Relaxed structures from a DFT study of interstitial H at the (011) twin boundary in C54 TiSi2

They can include metastable forms and reference structures, such as a clean host or a free molecule. Learned potentials proposed many of the starting structures, and made any amorphous part.

A bicrystal and its third vector (HSi128Ti64), relaxed in r2SCAN:
193
Lattice="9.5577 5.9227 0.0004 -9.5577 5.9227 -0.0004 0.001 0 23.9012" pbc="T T T"
Ti -0.639 1.709 0
Ti -4.143 4.671 0
Ti 0.636 4.67 0
Ti 5.415 4.67 0.001
Ti -5.418 7.632 0
Ti -0.639 7.631 0
Ti 4.14 7.632 0
Ti 0.636 10.593 0
Si -3.002 2.647 1.154
Si 1.777 2.646 1.154
Si -6.559 5.608 1.154
Si -1.779 5.608 1.154
Si 2.999 5.609 1.154
Si 7.778 5.608 1.154
Si -3.002 8.57 1.154
Si 1.777 8.57 1.154
Si 0.603 0.647 1.993
Si -5.385 3.608 1.992
Si -0.605 3.609 1.992
Si 4.173 3.608 1.992
Si -4.176 6.57 1.993
Si 0.603 6.57 1.992
Si 5.382 6.57 1.992
Si -0.606 9.531 1.993
Ti -1.779 1.572 3.026
Ti -3.002 4.534 3.026
Ti 1.776 4.533 3.026
Ti 6.555 4.533 3.027
Ti -6.558 7.494 3.026
Ti -1.779 7.495 3.026
Ti 3 7.495 3.026
Ti 1.776 10.456 3.026
Si 0.588 2.506 3.979
Si -5.37 5.467 3.978
Si -0.589 5.469 3.979
Si 4.187 5.467 3.978
Si -4.19 8.428 3.978
Si 0.588 8.428 3.979
Si 5.368 8.43 3.978
Si -0.591 11.389 3.98
Si -1.784 3.519 5.016
Si 2.99 3.516 5.019
Si -7.773 6.478 5.02
Si -2.993 6.478 5.019
Si 1.786 6.48 5.021
Si 6.565 6.478 5.018
Si -1.788 9.439 5.019
Si 2.99 9.439 5.019
Ti -0.598 1.478 5.975
Ti -4.184 4.438 5.973
Ti 0.597 4.44 5.975
Ti 5.374 4.438 5.972
Ti -5.376 7.399 5.975
Ti -0.597 7.399 5.976
Ti 4.181 7.4 5.972
Ti 0.595 10.359 5.976
Si -2.988 2.405 6.924
Si 1.784 2.399 6.93
Si -6.567 5.356 6.927
Si -1.788 5.36 6.929
Si 2.992 5.357 6.928
Si 7.766 5.36 6.929
Si -2.992 8.32 6.928
Si 1.787 8.318 6.932
Si 0.588 0.447 7.969
Si -5.37 3.409 7.97
Si -0.587 3.413 7.97
Si 4.188 3.388 7.956
Si -4.189 6.368 7.969
Si 0.588 6.369 7.974
Si 5.383 6.388 7.959
Si -0.597 9.332 7.967
Ti -1.778 1.385 8.918
Ti -3 4.342 8.924
Ti 1.786 4.348 8.939
Ti 6.543 4.345 8.929
Ti -6.56 7.291 8.917
Ti -1.782 7.304 8.924
Ti 3.001 7.3 8.928
Ti 1.776 10.266 8.923
Si 4.173 5.23 9.876
Si 0.598 2.3 9.952
Si -5.383 5.262 9.956
Si -0.61 5.269 9.96
Si -4.178 8.221 9.961
Si 0.59 8.243 9.955
Si 5.384 8.225 9.956
Si -0.607 11.192 9.955
Si 2.97 3.212 10.794
Si -1.778 3.267 10.797
Si -7.781 6.226 10.796
Si -3.001 6.225 10.797
Si 6.573 6.243 10.8
Si 1.738 6.255 10.795
Si -1.783 9.196 10.796
Si 2.997 9.193 10.797
H 3.947 5.336 11.777
Ti -0.64 1.24 11.951
Ti -4.143 4.203 11.95
Ti 0.64 4.204 11.95
Ti 5.383 4.22 11.951
Ti -5.416 7.153 11.952
Ti -0.644 7.175 11.951
Ti 4.147 7.168 11.952
Ti 0.632 10.131 11.951
Si 2.987 3.234 13.105
Si -1.778 3.267 13.104
Si -7.78 6.226 13.105
Si -3 6.225 13.104
Si 1.751 6.246 13.106
Si 6.562 6.237 13.105
Si -1.775 9.197 13.109
Si 2.996 9.195 13.105
Si 0.602 2.302 13.948
Si -5.382 5.262 13.946
Si -0.607 5.268 13.942
Si -4.172 8.222 13.94
Si 0.596 8.238 13.947
Si 5.385 8.23 13.946
Si -0.604 11.193 13.947
Si 4.18 5.239 14.017
Ti -1.778 1.383 14.981
Ti -2.999 4.343 14.978
Ti 1.784 4.346 14.968
Ti 6.551 4.342 14.978
Ti -6.558 7.297 14.98
Ti -1.78 7.304 14.978
Ti 3.003 7.301 14.973
Ti 1.777 10.266 14.98
Si 0.59 0.448 15.933
Si -5.37 3.408 15.931
Si -0.587 3.412 15.93
Si 4.191 3.397 15.939
Si -4.188 6.369 15.932
Si 0.589 6.37 15.929
Si 5.38 6.381 15.94
Si -0.594 9.332 15.935
Si -2.988 2.403 16.975
Si 1.786 2.399 16.971
Si -6.565 5.358 16.973
Si -1.787 5.36 16.972
Si 2.993 5.358 16.974
Si 7.769 5.36 16.974
Si -2.991 8.319 16.974
Si 1.788 8.318 16.97
Ti -0.596 1.478 17.926
Ti -4.183 4.438 17.927
Ti 0.598 4.439 17.926
Ti 5.376 4.438 17.93
Ti -5.375 7.4 17.926
Ti -0.595 7.399 17.926
Ti 4.183 7.4 17.929
Ti 0.597 10.36 17.926
Si -1.784 3.518 18.884
Si 2.992 3.517 18.883
Si -7.771 6.478 18.881
Si -2.991 6.478 18.882
Si 1.787 6.479 18.881
Si 6.567 6.479 18.883
Si -1.786 9.439 18.882
Si 2.992 9.44 18.882
Si 0.59 2.506 19.923
Si -5.368 5.467 19.923
Si -0.588 5.468 19.922
Si 4.189 5.467 19.924
Si -4.189 8.428 19.923
Si 0.59 8.428 19.923
Si 5.369 8.429 19.924
Si -0.589 11.39 19.922
Ti -1.777 1.572 20.875
Ti -3 4.534 20.875
Ti 1.778 4.533 20.876
Ti 6.557 4.533 20.875
Ti -6.556 7.495 20.875
Ti -1.777 7.495 20.875
Ti 3.002 7.495 20.875
Ti 1.778 10.456 20.875
Si 0.605 0.647 21.909
Si -5.383 3.608 21.909
Si -0.604 3.608 21.909
Si 4.175 3.608 21.909
Si -4.174 6.57 21.909
Si 0.605 6.57 21.909
Si 5.384 6.57 21.91
Si -0.604 9.531 21.909
Si -3 2.647 22.747
Si 1.779 2.646 22.748
Si -6.557 5.608 22.747
Si -1.777 5.608 22.747
Si 3.001 5.608 22.747
Si 7.78 5.608 22.748
Si -3 8.57 22.747
Si 1.778 8.57 22.747

A bicrystal and its third vector (HSi32Ti16), relaxed in r2SCAN:
49
Lattice="4.7789 0 0.0004 0 5.9227 -0.0001 0.0018 -0.0004 23.9068" pbc="T T T"
Ti 4.141 1.715 0
Ti 0.637 4.675 0
Si 1.779 2.652 1.154
Si 3.002 5.612 1.155
Si 0.606 0.651 1.988
Si 4.175 3.611 1.989
Ti 3.002 1.577 3.026
Ti 1.778 4.539 3.026
Si 0.59 2.512 3.977
Si 4.19 5.474 3.978
Si 1.787 0.56 5.018
Si 2.995 3.522 5.015
Ti 4.182 1.481 5.973
Ti 0.6 4.442 5.972
Si 1.794 2.405 6.925
Si 2.991 5.359 6.923
Si 0.606 0.463 7.959
Si 4.186 3.395 7.951
Ti 3 1.372 8.919
Ti 1.776 4.354 8.942
Si 4.172 5.229 9.875
Si 0.584 2.305 9.95
Si 1.755 0.344 10.802
Si 2.966 3.225 10.797
H 3.944 5.334 11.784
Ti 4.142 1.237 11.957
Ti 0.601 4.217 11.953
Si 1.757 0.327 13.111
Si 2.989 3.25 13.113
Si 0.598 2.308 13.955
Si 4.182 5.242 14.024
Ti 3.002 1.377 14.984
Ti 1.781 4.349 14.976
Si 0.605 0.458 15.947
Si 4.189 3.402 15.949
Si 1.795 2.405 16.982
Si 2.994 5.362 16.985
Ti 4.185 1.483 17.933
Ti 0.602 4.443 17.935
Si 1.79 0.562 18.888
Si 2.997 3.523 18.891
Si 0.593 2.512 19.93
Si 4.193 5.475 19.929
Ti 3.004 1.578 20.88
Ti 1.781 4.539 20.88
Si 0.609 0.65 21.917
Si 4.178 3.613 21.916
Si 1.782 2.651 22.752
Si 3.005 5.612 22.753
